Relaxed structures: Pnma LaScO3(001) on Fd-3m Si(100)

2 cells of LaScO3(001) on 6 of Si(100), with [010] along [011]; the film is strained by −0.4% and −5.0% in the plane and +2.0% along its normal. The learned potential PET-MAD placed the film on the substrate, for up to three pairs of terminations. DFT then relaxed up to 6 Å on each side of the interface, with the rest of the substrate held and the rest of the film rigid, and the same atoms of each slab alone.

The interface (12 H, 28 La, 84 O, 28 Sc and 102 Si atoms), relaxed in r2SCAN+rVV10:
254
Lattice="7.6806 0 0 0 11.5209 0 0 0 57.6" pbc="T T F"
H 1.923 1.66 6.918
H 5.763 1.66 6.918
H 1.923 5.5 6.918
H 5.763 5.5 6.918
H 1.923 9.34 6.918
H 5.763 9.34 6.918
H 1.915 3.691 8.068
H 5.755 3.691 8.068
H 1.915 7.531 8.068
H 5.755 7.531 8.068
H 1.915 11.371 8.068
H 5.755 11.371 8.068
Si 1.92 2.223 8.291
Si 5.76 2.223 8.291
Si 1.92 6.063 8.291
Si 5.76 6.063 8.291
Si 1.92 9.904 8.291
Si 5.76 9.904 8.291
Si 3.839 1.896 9.583
Si 7.679 1.896 9.583
Si 3.839 5.736 9.583
Si 7.679 5.736 9.583
Si 3.839 9.576 9.583
Si 7.679 9.576 9.583
Si 0 3.818 10.939
Si 3.841 3.818 10.939
Si 0 7.658 10.939
Si 3.841 7.658 10.939
Si 0 11.498 10.939
Si 3.841 11.498 10.939
Si 1.92 0.002 12.295
Si 5.76 0.002 12.295
Si 1.92 3.842 12.295
Si 5.76 3.842 12.295
Si 1.92 7.683 12.295
Si 5.76 7.683 12.295
Si 1.92 1.92 13.65
Si 5.76 1.92 13.65
Si 1.92 5.76 13.65
Si 5.76 5.76 13.65
Si 1.92 9.601 13.65
Si 5.76 9.601 13.65
Si 0 1.92 15.007
Si 3.84 1.92 15.007
Si 0 5.76 15.007
Si 3.84 5.76 15.007
Si 0 9.601 15.007
Si 3.84 9.601 15.007
Si 0 0 16.365
Si 3.84 0 16.365
Si 0 3.84 16.365
Si 3.84 3.84 16.365
Si 0 7.681 16.365
Si 3.84 7.681 16.365
Si 1.92 0 17.723
Si 5.76 0 17.723
Si 1.92 3.84 17.723
Si 5.76 3.84 17.723
Si 1.92 7.681 17.723
Si 5.76 7.681 17.723
Si 1.92 1.92 19.081
Si 5.76 1.92 19.081
Si 1.92 5.76 19.081
Si 5.76 5.76 19.081
Si 1.92 9.601 19.081
Si 5.76 9.601 19.081
Si 0 1.92 20.438
Si 3.84 1.92 20.438
Si 0 5.76 20.438
Si 3.84 5.76 20.438
Si 0 9.601 20.438
Si 3.84 9.601 20.438
Si 0 0 21.796
Si 3.84 0 21.796
Si 0 3.84 21.796
Si 3.84 3.84 21.796
Si 0 7.681 21.796
Si 3.84 7.681 21.796
Si 1.92 0 23.154
Si 5.76 0 23.154
Si 1.92 3.84 23.154
Si 5.76 3.84 23.154
Si 1.92 7.681 23.154
Si 5.76 7.681 23.154
Si 1.92 1.92 24.512
Si 5.76 1.92 24.512
Si 1.92 5.76 24.512
Si 5.76 5.76 24.512
Si 1.92 9.601 24.512
Si 5.76 9.601 24.512
Si 0 9.581 25.761
Si 0 1.93 25.892
Si 3.84 2.013 25.889
Si 3.84 5.664 25.901
Si 0 5.763 25.923
Si 3.84 9.576 25.869
Si 3.84 0.052 27.117
Si 7.68 11.429 27.1
Si 3.839 7.603 27.183
Si 7.679 7.782 27.186
Si 7.679 3.839 27.349
Si 3.838 3.833 27.47
Si 1.916 11.417 28.438
Si 5.763 11.417 28.438
Si 1.927 7.795 28.536
Si 5.751 7.796 28.537
Si 1.867 3.838 28.894
Si 5.809 3.838 28.893
Si 1.216 1.64 29.76
Si 6.46 1.641 29.76
Si 1.262 5.982 29.839
Si 6.414 5.982 29.839
Si 2.61 9.648 29.851
Si 5.067 9.649 29.851
O 1.802 1.121 31.317
O 5.873 1.122 31.316
O 1.969 6.341 31.381
O 5.706 6.34 31.38
La 7.677 10.909 31.768
O 7.678 8.509 31.93
O 7.678 3.411 32.099
Sc 1.93 8.361 32.326
Sc 5.744 8.36 32.326
La 3.837 11.206 32.309
Sc 1.803 2.74 32.547
Sc 5.872 2.74 32.548
La 3.837 5.371 32.563
O 3.837 2.962 32.685
La 7.677 5.749 32.75
O 3.837 8.612 32.906
O 1.608 10.24 33.513
O 6.066 10.24 33.514
O 1.797 4.471 33.763
O 5.877 4.471 33.765
O 1.531 7.369 34.121
O 6.144 7.369 34.121
O 1.631 1.746 34.255
O 6.045 1.745 34.254
O 3.837 0.115 34.647
O 3.837 6.023 34.772
La 7.679 8.829 35.222
Sc 1.897 11.454 35.236
Sc 5.777 11.455 35.236
La 3.838 2.582 35.333
La 3.838 8.42 35.294
La 7.679 3.047 35.36
Sc 1.957 5.716 35.4
Sc 5.717 5.718 35.401
O 7.677 5.495 35.849
O 7.677 11.28 35.885
O 2.298 9.78 36.5
O 5.378 9.784 36.504
O 2.337 4.036 36.58
O 5.34 4.04 36.584
O 2.312 1.137 37.02
O 5.35 1.145 37.015
O 2.312 6.897 37.02
O 5.35 6.906 37.015
O 0.001 2.621 37.61
O 0.001 8.381 37.61
Sc 1.92 2.831 38.218
Sc 5.76 2.832 38.217
La 3.836 5.472 38.177
Sc 1.92 8.591 38.218
Sc 5.76 8.592 38.217
La 3.836 11.232 38.177
La 7.68 0.191 38.258
La 7.68 5.952 38.258
O 3.836 3.035 38.825
O 3.836 8.795 38.825
O 1.523 4.524 39.418
O 6.164 4.521 39.423
O 1.523 10.285 39.418
O 6.164 10.281 39.423
O 1.526 1.644 39.911
O 6.167 1.638 39.904
O 1.526 7.405 39.911
O 6.167 7.399 39.904
O 3.837 0.15 40.504
O 3.837 5.911 40.504
La 0.002 3.071 41.071
Sc 1.918 5.712 41.111
Sc 5.759 5.712 41.112
La 0.002 8.831 41.071
Sc 1.918 11.473 41.111
Sc 5.759 11.472 41.112
La 3.839 2.591 41.151
La 3.839 8.351 41.151
O -0.001 5.501 41.719
O -0.001 11.262 41.719
O 2.314 4.016 42.31
O 5.357 4.022 42.313
O 2.314 9.777 42.31
O 5.357 9.783 42.313
O 2.312 1.137 42.808
O 5.35 1.145 42.803
O 2.312 6.897 42.808
O 5.35 6.906 42.803
O 0.001 2.621 43.398
O 0.001 8.381 43.398
La 7.68 0.191 44.046
Sc 1.92 2.831 44.006
Sc 5.76 2.832 44.005
La 3.836 5.472 43.965
La 7.68 5.952 44.046
Sc 1.92 8.591 44.006
Sc 5.76 8.592 44.005
La 3.836 11.232 43.965
O 3.836 3.035 44.612
O 3.836 8.795 44.612
O 1.523 4.524 45.206
O 6.164 4.521 45.211
O 1.523 10.285 45.206
O 6.164 10.281 45.211
O 1.493 1.641 45.678
O 6.186 1.639 45.672
O 1.493 7.402 45.678
O 6.186 7.399 45.672
O 3.84 0.17 46.286
O 3.84 5.93 46.286
La 3.84 2.595 46.908
La 7.679 3.054 46.886
Sc 1.925 5.737 46.898
Sc 5.755 5.738 46.899
La 3.84 8.355 46.908
La 7.679 8.815 46.886
Sc 1.925 11.497 46.898
Sc 5.755 11.499 46.899
O 7.68 5.455 47.491
O 7.68 11.216 47.491
O 2.254 3.975 48.006
O 5.418 3.982 48.011
O 2.254 9.735 48.006
O 5.418 9.743 48.011
O 2.22 1.253 48.529
O 5.466 1.26 48.527
O 2.22 7.014 48.529
O 5.466 7.02 48.527
O 0.002 2.63 49.741
O 0.002 8.391 49.741
La 0.003 0.183 49.771
Sc 2.006 3.112 49.777
Sc 5.676 3.114 49.778
La 0.003 5.943 49.771
Sc 2.006 8.872 49.777
Sc 5.676 8.875 49.778
La 3.843 0.192 49.994
La 3.843 5.953 49.994
O 3.841 2.506 50.471
O 3.841 8.266 50.471
O 1.853 4.907 50.663
O 5.831 4.911 50.664
O 1.853 10.668 50.663
O 5.831 10.671 50.664

The strained slab of Pnma LaScO3(001) alone (28 La, 84 O and 28 Sc atoms), relaxed in r2SCAN+rVV10:
140
Lattice="7.6806 0 0 0 11.5209 0 0 0 33.6" pbc="T T F"
O 1.976 0.715 7.237
O 5.693 0.714 7.237
O 1.976 6.475 7.237
O 5.693 6.475 7.237
O 7.675 3.124 7.45
O 7.675 8.885 7.45
La 7.675 5.451 7.935
La 7.675 11.212 7.935
Sc 1.83 2.522 8.112
Sc 5.841 2.521 8.112
La 3.834 5.435 8.13
Sc 1.83 8.282 8.112
Sc 5.841 8.282 8.112
La 3.834 11.195 8.129
O 3.835 2.962 8.188
O 3.835 8.722 8.188
O 1.66 4.356 9.38
O 6.009 4.355 9.382
O 1.66 10.117 9.38
O 6.009 10.115 9.382
O 1.559 1.634 9.873
O 6.115 1.633 9.871
O 1.56 7.395 9.873
O 6.115 7.393 9.871
O 3.835 0.183 10.407
O 3.835 5.943 10.407
La 3.838 2.613 10.977
La 7.677 3.029 10.998
Sc 1.915 5.666 11.009
Sc 5.756 5.667 11.01
La 3.838 8.373 10.977
La 7.677 8.789 10.998
Sc 1.915 11.427 11.009
Sc 5.756 11.427 11.01
O 7.676 5.467 11.597
O 7.675 11.228 11.597
O 2.339 3.985 12.226
O 5.335 3.989 12.23
O 2.339 9.745 12.226
O 5.335 9.75 12.23
O 2.311 1.099 12.706
O 5.349 1.108 12.701
O 2.311 6.859 12.706
O 5.349 6.868 12.701
O -0.001 2.583 13.296
O -0.001 8.344 13.296
La 7.678 0.154 13.945
Sc 1.919 2.793 13.905
Sc 5.759 2.794 13.904
La 3.835 5.434 13.864
La 7.678 5.914 13.945
Sc 1.919 8.553 13.905
Sc 5.759 8.555 13.904
La 3.835 11.195 13.864
O 3.835 2.997 14.511
O 3.835 8.757 14.511
O 1.521 4.487 15.105
O 6.163 4.483 15.11
O 1.521 10.247 15.105
O 6.163 10.244 15.11
O 1.525 1.607 15.597
O 6.165 1.601 15.591
O 1.525 7.367 15.597
O 6.165 7.361 15.591
O 3.835 0.113 16.19
O 3.835 5.873 16.19
La 3.837 2.554 16.838
La 0 3.033 16.758
Sc 1.916 5.674 16.797
Sc 5.757 5.674 16.798
La 3.837 8.314 16.838
La 0 8.794 16.758
Sc 1.916 11.435 16.797
Sc 5.757 11.435 16.798
O 7.679 5.464 17.406
O 7.679 11.224 17.406
O 2.313 3.979 17.996
O 5.355 3.985 18
O 2.313 9.739 17.996
O 5.355 9.745 18
O 2.311 1.099 18.494
O 5.349 1.108 18.489
O 2.311 6.859 18.494
O 5.349 6.868 18.489
O -0.001 2.583 19.084
O -0.001 8.344 19.084
La 7.678 0.154 19.733
Sc 1.919 2.793 19.693
Sc 5.759 2.794 19.691
La 3.835 5.434 19.652
La 7.678 5.914 19.733
Sc 1.919 8.553 19.693
Sc 5.759 8.555 19.691
La 3.835 11.195 19.652
O 3.835 2.997 20.299
O 3.835 8.757 20.299
O 1.521 4.487 20.893
O 6.163 4.483 20.898
O 1.521 10.247 20.893
O 6.163 10.244 20.898
O 1.492 1.604 21.364
O 6.185 1.601 21.359
O 1.492 7.364 21.364
O 6.185 7.362 21.359
O 3.839 0.132 21.972
O 3.839 5.893 21.972
La 3.839 2.557 22.595
La 7.678 3.017 22.573
Sc 1.924 5.699 22.585
Sc 5.754 5.701 22.585
La 3.839 8.318 22.595
La 7.678 8.777 22.573
Sc 1.924 11.46 22.585
Sc 5.754 11.461 22.585
O 7.678 5.418 23.177
O 7.678 11.178 23.177
O 2.253 3.937 23.692
O 5.417 3.945 23.698
O 2.253 9.698 23.692
O 5.417 9.705 23.698
O 2.218 1.216 24.215
O 5.465 1.222 24.213
O 2.218 6.976 24.215
O 5.465 6.983 24.213
O 0.001 2.593 25.427
O 0.001 8.353 25.427
La 0.002 0.145 25.457
Sc 2.005 3.074 25.464
Sc 5.675 3.077 25.464
La 0.002 5.906 25.457
Sc 2.005 8.835 25.464
Sc 5.675 8.837 25.464
La 3.842 0.155 25.681
La 3.842 5.915 25.681
O 3.84 2.468 26.157
O 3.84 8.229 26.157
O 1.852 4.87 26.349
O 1.852 10.63 26.349
O 5.829 4.873 26.351
O 5.829 10.633 26.351

The interface (12 H, 28 La, 84 O, 28 Sc and 102 Si atoms), relaxed in r2SCAN+rVV10:
254
Lattice="7.6806 0 0 0 11.5209 0 0 0 57.6" pbc="T T F"
H 1.923 1.66 6.846
H 5.763 1.66 6.846
H 1.923 5.5 6.846
H 5.763 5.5 6.846
H 1.923 9.34 6.846
H 5.763 9.34 6.846
H 1.915 3.691 7.996
H 5.755 3.691 7.996
H 1.915 7.531 7.996
H 5.755 7.531 7.996
H 1.915 11.371 7.996
H 5.755 11.371 7.996
Si 1.92 2.223 8.22
Si 5.76 2.223 8.22
Si 1.92 6.063 8.22
Si 5.76 6.063 8.22
Si 1.92 9.904 8.22
Si 5.76 9.904 8.22
Si 3.839 1.896 9.511
Si 7.679 1.896 9.511
Si 3.839 5.736 9.511
Si 7.679 5.736 9.511
Si 3.839 9.576 9.511
Si 7.679 9.576 9.511
Si 0 3.818 10.868
Si 3.841 3.818 10.868
Si 0 7.658 10.868
Si 3.841 7.658 10.868
Si 0 11.498 10.868
Si 3.841 11.498 10.868
Si 1.92 0.002 12.224
Si 5.76 0.002 12.224
Si 1.92 3.842 12.224
Si 5.76 3.842 12.224
Si 1.92 7.683 12.224
Si 5.76 7.683 12.224
Si 1.92 1.92 13.578
Si 5.76 1.92 13.578
Si 1.92 5.76 13.578
Si 5.76 5.76 13.578
Si 1.92 9.601 13.578
Si 5.76 9.601 13.578
Si 0 1.92 14.936
Si 3.84 1.92 14.936
Si 0 5.76 14.936
Si 3.84 5.76 14.936
Si 0 9.601 14.936
Si 3.84 9.601 14.936
Si 0 0 16.294
Si 3.84 0 16.294
Si 0 3.84 16.294
Si 3.84 3.84 16.294
Si 0 7.681 16.294
Si 3.84 7.681 16.294
Si 1.92 0 17.652
Si 5.76 0 17.652
Si 1.92 3.84 17.652
Si 5.76 3.84 17.652
Si 1.92 7.681 17.652
Si 5.76 7.681 17.652
Si 1.92 1.92 19.009
Si 5.76 1.92 19.009
Si 1.92 5.76 19.009
Si 5.76 5.76 19.009
Si 1.92 9.601 19.009
Si 5.76 9.601 19.009
Si 0 1.92 20.367
Si 3.84 1.92 20.367
Si 0 5.76 20.367
Si 3.84 5.76 20.367
Si 0 9.601 20.367
Si 3.84 9.601 20.367
Si 0 0 21.725
Si 3.84 0 21.725
Si 0 3.84 21.725
Si 3.84 3.84 21.725
Si 0 7.681 21.725
Si 3.84 7.681 21.725
Si 1.92 0 23.083
Si 5.76 0 23.083
Si 1.92 3.84 23.083
Si 5.76 3.84 23.083
Si 1.92 7.681 23.083
Si 5.76 7.681 23.083
Si 1.92 1.92 24.44
Si 5.76 1.92 24.44
Si 1.92 5.76 24.44
Si 5.76 5.76 24.44
Si 1.92 9.601 24.44
Si 5.76 9.601 24.44
Si 3.843 1.831 25.821
Si 0.008 5.669 25.764
Si 3.837 5.811 25.753
Si 3.847 9.685 25.765
Si 7.67 1.906 25.859
Si 7.676 9.624 25.853
Si 3.843 3.845 26.993
Si 0.038 7.582 27.045
Si 3.866 7.779 27.042
Si 7.666 3.831 27.247
Si 7.652 0.02 27.323
Si 3.836 11.459 27.331
Si 5.782 7.583 28.354
Si 1.961 7.743 28.383
Si 2.032 3.853 28.467
Si 5.628 3.893 28.491
Si 1.894 11.437 28.743
Si 5.742 11.419 28.81
Si 2.659 5.863 29.533
Si 6.556 9.286 29.73
Si 2.544 1.969 29.774
Si 5.089 1.984 29.768
Si 5.146 5.827 29.776
Si 1.251 9.396 29.91
O 1.901 6.061 31.05
O 1.782 2.353 31.28
O 5.821 2.36 31.283
O 6.109 8.615 31.264
O 3.797 4.143 32.029
O 3.776 9.802 32.032
La 3.784 7.388 32.145
La 7.636 7.062 32.245
Sc 1.909 4.404 32.309
Sc 5.687 4.402 32.254
La 7.633 1.376 32.454
Sc 1.925 10.187 32.485
Sc 5.638 10.178 32.499
La 3.799 1.833 32.666
O 7.631 4.562 32.76
O 7.626 10.552 32.871
O 5.356 6.146 33.495
O 2.225 0.344 33.637
O 5.354 0.356 33.648
O 2.291 6.047 33.658
O 2.176 3.247 34.106
O 5.425 3.275 34.092
O 2.12 9.043 34.131
O 5.457 9.09 34.182
O 7.636 7.422 34.584
O 7.633 1.754 34.709
La 7.644 4.251 35.221
La 3.802 4.692 35.182
Sc 5.719 7.305 35.237
Sc 1.853 1.558 35.337
Sc 5.734 1.56 35.336
Sc 1.874 7.293 35.253
La 7.632 9.942 35.293
La 3.782 10.405 35.262
O 3.793 1.37 35.841
O 3.802 7.152 35.858
O 1.466 5.631 36.495
O 6.106 5.615 36.451
O 1.475 11.388 36.506
O 6.116 11.39 36.504
O 1.467 2.745 36.965
O 6.109 2.736 36.97
O 1.467 8.505 36.965
O 6.109 8.497 36.97
O 3.798 4.22 37.56
O 3.798 9.981 37.56
La 7.633 1.311 38.127
La 7.633 7.072 38.127
La 3.796 1.791 38.208
Sc 1.877 4.431 38.167
Sc 5.717 4.43 38.168
La 3.796 7.551 38.208
Sc 1.877 10.192 38.167
Sc 5.717 10.191 38.168
O 7.634 4.634 38.775
O 7.634 10.395 38.775
O 2.281 0.36 39.373
O 5.32 0.364 39.368
O 2.281 6.121 39.373
O 5.32 6.124 39.368
O 2.283 3.238 39.854
O 5.324 3.244 39.861
O 2.283 8.998 39.854
O 5.324 9.005 39.861
O 7.634 1.75 40.454
O 7.634 7.511 40.454
La 3.799 4.671 41.021
La 3.799 10.431 41.021
Sc 1.875 1.551 41.062
Sc 5.715 1.551 41.061
La 7.636 4.191 41.101
Sc 1.875 7.312 41.062
Sc 5.715 7.312 41.061
La 7.636 9.951 41.101
O 3.797 1.341 41.669
O 3.797 7.101 41.669
O 1.473 5.622 42.263
O 6.112 5.616 42.26
O 1.473 11.382 42.263
O 6.112 11.377 42.26
O 1.467 2.745 42.753
O 6.109 2.736 42.758
O 1.467 8.505 42.753
O 6.109 8.497 42.758
O 3.798 4.22 43.347
O 3.798 9.981 43.347
La 7.633 1.311 43.915
La 7.633 7.072 43.915
La 3.796 1.791 43.996
Sc 1.877 4.431 43.955
Sc 5.717 4.43 43.956
La 3.796 7.551 43.996
Sc 1.877 10.192 43.955
Sc 5.717 10.191 43.956
O 7.634 4.634 44.563
O 7.634 10.395 44.563
O 2.281 0.36 45.161
O 5.32 0.364 45.156
O 2.281 6.121 45.161
O 5.32 6.124 45.156
O 2.323 3.232 45.587
O 2.323 8.993 45.587
O 5.32 3.279 45.679
O 5.32 9.039 45.679
O 7.624 1.741 46.212
O 7.624 7.501 46.212
Sc 1.863 1.561 46.815
Sc 5.724 1.588 46.839
Sc 1.863 7.321 46.815
Sc 5.724 7.348 46.839
La 7.64 4.259 46.871
La 3.779 4.657 46.868
La 7.64 10.02 46.871
La 3.779 10.418 46.868
O 3.795 1.359 47.391
O 3.795 7.119 47.391
O 6.013 5.572 47.974
O 6.013 11.332 47.974
O 1.397 2.951 48.239
O 1.534 5.744 48.205
O 1.397 8.712 48.239
O 1.534 11.505 48.205
O 6.069 2.765 48.615
O 6.069 8.526 48.615
O 3.804 4.283 49.495
O 3.804 10.044 49.495
La 3.885 1.671 49.703
Sc 5.798 4.625 49.731
La 3.885 7.431 49.703
Sc 5.798 10.386 49.731
La 0.04 1.364 49.805
Sc 1.796 4.117 49.772
La 0.04 7.125 49.805
Sc 1.796 9.877 49.772
O 0.018 4.707 50.355
O 0.018 10.468 50.355
O 5.598 0.673 50.666
O 5.598 6.434 50.666
O 1.939 2.319 50.76
O 1.939 8.079 50.76

The strained slab of Pnma LaScO3(001) alone (28 La, 84 O and 28 Sc atoms), relaxed in r2SCAN+rVV10:
140
Lattice="7.6806 0 0 0 11.5209 0 0 0 33.6" pbc="T T F"
O 1.648 6.317 7.064
O 1.762 2.406 7.227
O 5.772 2.353 7.251
O 5.662 8.116 7.271
O 3.742 10.604 7.434
O 3.853 4.634 7.578
Sc 1.893 4.345 7.973
La 3.686 6.99 7.987
O 7.639 10.342 8.035
La 7.612 1.395 8.142
La 3.757 1.544 8.082
Sc 5.588 9.943 8.099
Sc 5.646 4.133 8.198
La 7.524 7.022 8.176
Sc 1.977 10.169 8.213
O 7.595 4.492 8.511
O 5.434 0.217 9.406
O 5.427 6.006 9.386
O 2.114 0.123 9.488
O 2.303 8.768 9.526
O 2.196 5.821 9.639
O 2.303 3.119 9.821
O 5.318 3.183 9.904
O 5.44 9.065 9.926
O 7.635 1.759 10.464
O 7.646 7.557 10.468
Sc 5.713 1.496 11.05
La 7.676 4.216 11.002
La 3.769 4.595 11
Sc 5.712 7.267 11.049
La 3.815 10.334 11.043
Sc 1.876 1.531 11.069
Sc 1.876 7.236 11.051
La 7.595 9.966 11.052
O 3.799 7.181 11.635
O 3.793 1.233 11.651
O 6.135 5.595 12.246
O 1.45 5.622 12.318
O 1.431 11.343 12.275
O 6.121 11.319 12.25
O 1.47 2.716 12.739
O 6.112 2.708 12.744
O 1.47 8.477 12.739
O 6.112 8.468 12.744
O 3.801 4.192 13.334
O 3.801 9.952 13.334
La 7.637 1.283 13.902
Sc 1.88 4.403 13.941
Sc 5.72 4.402 13.943
La 7.637 7.043 13.902
Sc 1.88 10.163 13.941
Sc 5.72 10.162 13.943
La 3.8 1.762 13.983
La 3.8 7.523 13.983
O 7.637 4.606 14.549
O 7.637 10.366 14.549
O 2.284 0.332 15.148
O 5.323 0.335 15.143
O 2.284 6.092 15.148
O 5.323 6.096 15.143
O 2.287 3.209 15.628
O 5.327 3.216 15.635
O 2.287 8.97 15.628
O 5.327 8.976 15.635
O 7.637 1.721 16.228
O 7.637 7.482 16.228
Sc 1.879 1.523 16.836
Sc 5.718 1.523 16.835
La 3.802 4.642 16.796
Sc 1.879 7.283 16.836
Sc 5.718 7.283 16.835
La 3.802 10.402 16.796
La 7.639 4.162 16.876
La 7.639 9.923 16.876
O 3.8 1.312 17.444
O 3.8 7.072 17.444
O 1.477 5.593 18.038
O 6.115 5.588 18.034
O 6.115 11.348 18.034
O 1.477 11.354 18.038
O 1.47 2.716 18.527
O 6.112 2.708 18.532
O 1.47 8.477 18.527
O 6.112 8.468 18.532
O 3.801 4.192 19.122
O 3.801 9.952 19.122
La 7.637 1.283 19.689
Sc 1.88 4.403 19.729
Sc 5.72 4.402 19.73
La 7.637 7.043 19.689
Sc 1.88 10.163 19.729
Sc 5.72 10.162 19.73
La 3.8 1.762 19.77
La 3.8 7.523 19.77
O 7.637 4.606 20.337
O 7.637 10.366 20.337
O 2.284 0.332 20.936
O 5.323 0.335 20.931
O 2.284 6.092 20.936
O 5.323 6.096 20.931
O 2.326 3.204 21.361
O 2.326 8.964 21.361
O 5.323 3.25 21.454
O 5.323 9.011 21.454
O 7.627 1.712 21.987
O 7.627 7.473 21.987
Sc 1.866 1.532 22.589
Sc 5.727 1.56 22.613
La 7.644 4.231 22.646
La 3.782 4.629 22.642
Sc 1.866 7.293 22.589
Sc 5.727 7.32 22.613
La 7.644 9.991 22.646
La 3.782 10.389 22.642
O 3.798 1.33 23.165
O 3.798 7.09 23.165
O 6.017 5.543 23.748
O 6.017 11.304 23.748
O 1.4 2.923 24.013
O 1.537 5.715 23.979
O 1.4 8.683 24.013
O 1.537 11.476 23.979
O 6.072 2.737 24.39
O 6.072 8.497 24.39
O 3.807 4.255 25.269
O 3.807 10.015 25.269
La 3.888 1.642 25.477
Sc 1.799 4.089 25.546
Sc 5.801 4.596 25.506
La 3.888 7.403 25.477
Sc 1.799 9.849 25.546
Sc 5.801 10.357 25.506
La 0.043 1.336 25.58
La 0.043 7.096 25.58
O 0.021 4.679 26.129
O 0.021 10.439 26.129
O 5.601 0.645 26.441
O 5.601 6.405 26.441
O 1.942 2.29 26.534
O 1.942 8.051 26.534
